Relaxed structures: LaAuO

Films of LaAuO with (101) faces were cut to different thicknesses. Each has the bulk's composition, and bare surfaces. Indices refer to the conventional cell of the ordered crystal (P4/nmm). The in-plane lattice was held at the bulk's, and all atoms relaxed.

LaAuO (P4/nmm), relaxed in HSE06:
{"group": "P4/nmm", "origin": 2, "cell": {"a": 4.045, "c": 7.635}, "sites": [["Au", "2c", 0.25, 0.25, 0.4176], ["La", "2c", 0.25, 0.25, 0.8398], ["O", "2a", 0.25, 0.75, 0]]}

LaAuO (P4/nmm), relaxed in r2SCAN+D3(BJ)-ATM:
{"group": "P4/nmm", "origin": 2, "cell": {"a": 4.036, "c": 7.531}, "sites": [["Au", "2c", 0.25, 0.25, 0.4134], ["La", "2c", 0.25, 0.25, 0.8359], ["O", "2a", 0.25, 0.75, 0]]}

The (101) surface of LaAuO (P4/nmm), 3.5 Å film, relaxed in HSE06:
6
Lattice="8.6422 0 0 0 4.0441 0 0 0 15.3214" pbc="T T F"
O 7.289 2.022 6.663
La 8.439 0 6.828
Au 2.199 2.022 6.977
Au 3.606 0 8.344
La 6.008 2.022 8.494
O 7.158 0 8.659

The (101) surface of LaAuO (P4/nmm), 3.5 Å film, relaxed in PBEsol:
6
Lattice="8.5123 0 0 0 3.983 0 0 0 15.3214" pbc="T T F"
O 7.18 1.992 6.657
La 8.35 0 6.844
Au 2.173 1.992 7.015
Au 3.545 0 8.307
La 5.88 1.992 8.478
O 7.05 0 8.665

The (101) surface of LaAuO (P4/nmm), 3.5 Å film, relaxed in r2SCAN:
6
Lattice="8.5788 0 0 0 4.05 0 0 0 15.3214" pbc="T T F"
O 7.228 2.025 6.656
La 8.395 0 6.823
Au 2.177 2.025 7.013
Au 3.586 0 8.308
La 5.946 2.025 8.498
O 7.113 0 8.666

The (101) surface of LaAuO (P4/nmm), 3.5 Å film, relaxed in r2SCAN+D3(BJ)-ATM:
6
Lattice="8.547 0 0 0 4.0367 0 0 0 15.3214" pbc="T T F"
O 7.195 2.018 6.653
La 8.366 0 6.817
Au 2.18 2.018 6.996
Au 3.561 0 8.325
La 5.922 2.018 8.504
O 7.093 0 8.668

The (101) surface of LaAuO (P4/nmm), 7.0 Å film, relaxed in HSE06:
12
Lattice="8.6422 0 0 0 4.0441 0 0 0 18.8415" pbc="T T F"
O 7.534 2.022 6.686
Au 2.512 2.022 7.101
La 8.578 0 7.171
La 5.598 2.022 8.004
O 6.643 0 8.479
Au 3.026 0 9.102
Au 0.887 2.022 9.74
O 5.913 2.022 10.362
La 6.958 0 10.837
Au 1.401 0 11.741
La 3.977 2.022 11.67
O 5.022 0 12.156

The (101) surface of LaAuO (P4/nmm), 7.0 Å film, relaxed in PBEsol:
12
Lattice="8.5123 0 0 0 3.983 0 0 0 18.8415" pbc="T T F"
O 7.42 1.992 6.684
La 8.483 0 7.187
Au 2.465 1.992 7.209
La 5.493 1.992 8.005
O 6.558 0 8.494
Au 2.99 0 9.137
Au 0.864 1.992 9.704
O 5.809 1.992 10.348
La 6.874 0 10.837
Au 1.39 0 11.633
La 3.884 1.992 11.654
O 4.947 0 12.158

The (101) surface of LaAuO (P4/nmm), 7.0 Å film, relaxed in r2SCAN:
12
Lattice="8.5788 0 0 0 4.05 0 0 0 18.8415" pbc="T T F"
O 7.475 2.025 6.66
La 8.531 0 7.15
Au 2.47 2.025 7.167
La 5.539 2.025 7.999
O 6.599 0 8.474
Au 3.04 0 9.132
Au 0.845 2.025 9.71
O 5.864 2.025 10.368
La 6.924 0 10.843
Au 1.414 0 11.674
La 3.933 2.025 11.691
O 4.989 0 12.181

The (101) surface of LaAuO (P4/nmm), 7.0 Å film, relaxed in r2SCAN+D3(BJ)-ATM:
12
Lattice="8.547 0 0 0 4.0367 0 0 0 18.8415" pbc="T T F"
O 7.443 2.018 6.654
La 8.501 0 7.146
Au 2.464 2.018 7.169
La 5.513 2.018 8
O 6.577 0 8.476
Au 3.027 0 9.137
Au 0.843 2.018 9.704
O 5.84 2.018 10.366
La 6.904 0 10.842
Au 1.406 0 11.672
La 3.916 2.018 11.695
O 4.974 0 12.187

The (101) surface of LaAuO (P4/nmm), 10.6 Å film, relaxed in HSE06:
18
Lattice="8.6422 0 0 0 4.0441 0 0 0 22.3616" pbc="T T F"
O 7.606 2.022 6.701
Au 2.532 2.022 6.986
La 8.605 0 7.201
La 5.598 2.022 7.959
O 6.638 0 8.426
Au 2.868 0 9.005
Au 0.85 2.022 9.96
O 5.78 2.022 10.252
La 6.893 0 10.848
La 3.771 2.022 11.513
O 4.884 0 12.11
Au 1.172 0 12.402
Au 7.796 2.022 13.357
O 4.026 2.022 13.936
La 5.066 0 14.403
La 2.059 2.022 15.161
Au 8.132 0 15.375
O 3.058 0 15.66

The (101) surface of LaAuO (P4/nmm), 10.6 Å film, relaxed in PBEsol:
18
Lattice="8.5123 0 0 0 3.983 0 0 0 22.3616" pbc="T T F"
O 7.468 1.992 6.704
La 8.484 0 7.228
Au 2.437 1.992 7.228
La 5.462 1.992 7.956
O 6.516 0 8.429
Au 2.741 0 9.163
Au 0.809 1.992 10.045
O 5.663 1.992 10.231
La 6.804 0 10.829
La 3.7 1.992 11.532
O 4.84 0 12.13
Au 1.182 0 12.317
Au 7.763 1.992 13.199
O 3.988 1.992 13.933
La 5.041 0 14.406
Au 8.067 0 15.134
La 2.019 1.992 15.134
O 3.036 0 15.658

The (101) surface of LaAuO (P4/nmm), 10.6 Å film, relaxed in r2SCAN:
18
Lattice="8.5788 0 0 0 4.05 0 0 0 22.3616" pbc="T T F"
O 7.536 2.025 6.664
Au 2.481 2.025 7.043
La 8.549 0 7.164
La 5.534 2.025 7.949
O 6.59 0 8.413
Au 2.87 0 9.033
Au 0.823 2.025 9.868
O 5.736 2.025 10.249
La 6.869 0 10.843
La 3.717 2.025 11.518
O 4.85 0 12.112
Au 1.184 0 12.494
Au 7.716 2.025 13.329
O 3.996 2.025 13.949
La 5.052 0 14.412
La 2.036 2.025 15.198
Au 8.105 0 15.319
O 3.05 0 15.698

The (101) surface of LaAuO (P4/nmm), 10.6 Å film, relaxed in r2SCAN+D3(BJ)-ATM:
18
Lattice="8.547 0 0 0 4.0367 0 0 0 22.3616" pbc="T T F"
O 7.513 2.018 6.669
Au 2.478 2.018 7.059
La 8.527 0 7.176
La 5.509 2.018 7.951
O 6.566 0 8.417
Au 2.851 0 9.053
Au 0.816 2.018 9.905
O 5.711 2.018 10.247
La 6.845 0 10.843
La 3.701 2.018 11.519
O 4.836 0 12.114
Au 1.184 0 12.457
Au 7.696 2.018 13.308
O 3.98 2.018 13.944
La 5.038 0 14.41
La 2.02 2.018 15.186
Au 8.069 0 15.303
O 3.033 0 15.693

The (101) surface of LaAuO (P4/nmm), 14.1 Å film, relaxed in HSE06:
24
Lattice="8.6422 0 0 0 4.0441 0 0 0 25.8817" pbc="T T F"
O 7.615 2.022 6.682
Au 2.547 2.022 6.927
La 8.619 0 7.174
La 5.624 2.022 7.953
O 6.666 0 8.421
Au 2.91 0 8.94
Au 0.887 2.022 9.894
O 5.839 2.022 10.249
La 6.908 0 10.848
La 3.782 2.022 11.475
O 4.901 0 12.056
Au 1.116 0 12.3
Au 7.656 2.022 13.582
O 3.871 2.022 13.826
La 4.991 0 14.407
La 1.865 2.022 15.034
O 2.933 0 15.632
Au 7.885 0 15.987
Au 5.863 2.022 16.942
O 2.107 2.022 17.46
La 3.149 0 17.929
La 0.154 2.022 18.708
Au 6.226 0 18.955
O 1.158 0 19.2

The (101) surface of LaAuO (P4/nmm), 14.1 Å film, relaxed in PBEsol:
24
Lattice="8.5123 0 0 0 3.983 0 0 0 25.8817" pbc="T T F"
O 7.498 1.992 6.726
Au 2.48 1.992 7.127
La 0.007 0 7.244
La 5.503 1.992 7.978
O 6.557 0 8.461
Au 2.798 0 9.069
Au 0.848 1.992 9.993
O 5.726 1.992 10.258
La 6.818 0 10.868
La 3.684 1.992 11.487
O 4.825 0 12.063
Au 1.059 0 12.314
Au 7.581 1.992 13.568
O 3.816 1.992 13.819
La 4.956 0 14.394
La 1.823 1.992 15.013
O 2.914 0 15.624
Au 7.792 0 15.889
Au 5.842 1.992 16.812
O 2.084 1.992 17.42
La 3.137 0 17.903
La 0.122 1.992 18.637
Au 6.16 0 18.755
O 1.142 0 19.156

The (101) surface of LaAuO (P4/nmm), 14.1 Å film, relaxed in r2SCAN:
24
Lattice="8.5788 0 0 0 4.05 0 0 0 25.8817" pbc="T T F"
O 7.567 2.025 6.652
Au 2.516 2.025 6.969
La 0.005 0 7.15
La 5.57 2.025 7.933
O 6.623 0 8.403
Au 2.908 0 8.966
Au 0.856 2.025 9.847
O 5.794 2.025 10.237
La 6.88 0 10.838
La 3.73 2.025 11.472
O 4.866 0 12.052
Au 1.115 0 12.353
Au 7.593 2.025 13.528
O 3.842 2.025 13.829
La 4.978 0 14.41
La 1.828 2.025 15.044
O 2.915 0 15.644
Au 7.853 0 16.035
Au 5.8 2.025 16.916
O 2.085 2.025 17.478
La 3.138 0 17.949
La 0.125 2.025 18.732
Au 6.193 0 18.912
O 1.141 0 19.23

The (101) surface of LaAuO (P4/nmm), 14.1 Å film, relaxed in r2SCAN+D3(BJ)-ATM:
24
Lattice="8.547 0 0 0 4.0367 0 0 0 25.8817" pbc="T T F"
O 7.544 2.018 6.663
Au 2.515 2.018 6.994
La 0.015 0 7.166
La 5.549 2.018 7.945
O 6.605 0 8.418
Au 2.897 0 8.988
Au 0.851 2.018 9.87
O 5.775 2.018 10.246
La 6.863 0 10.849
La 3.713 2.018 11.474
O 4.849 0 12.055
Au 1.117 0 12.349
Au 7.559 2.018 13.533
O 3.827 2.018 13.827
La 4.963 0 14.408
La 1.813 2.018 15.033
O 2.901 0 15.636
Au 7.825 0 16.012
Au 5.779 2.018 16.894
O 2.071 2.018 17.463
La 3.127 0 17.936
La 0.114 2.018 18.715
Au 6.161 0 18.887
O 1.132 0 19.219
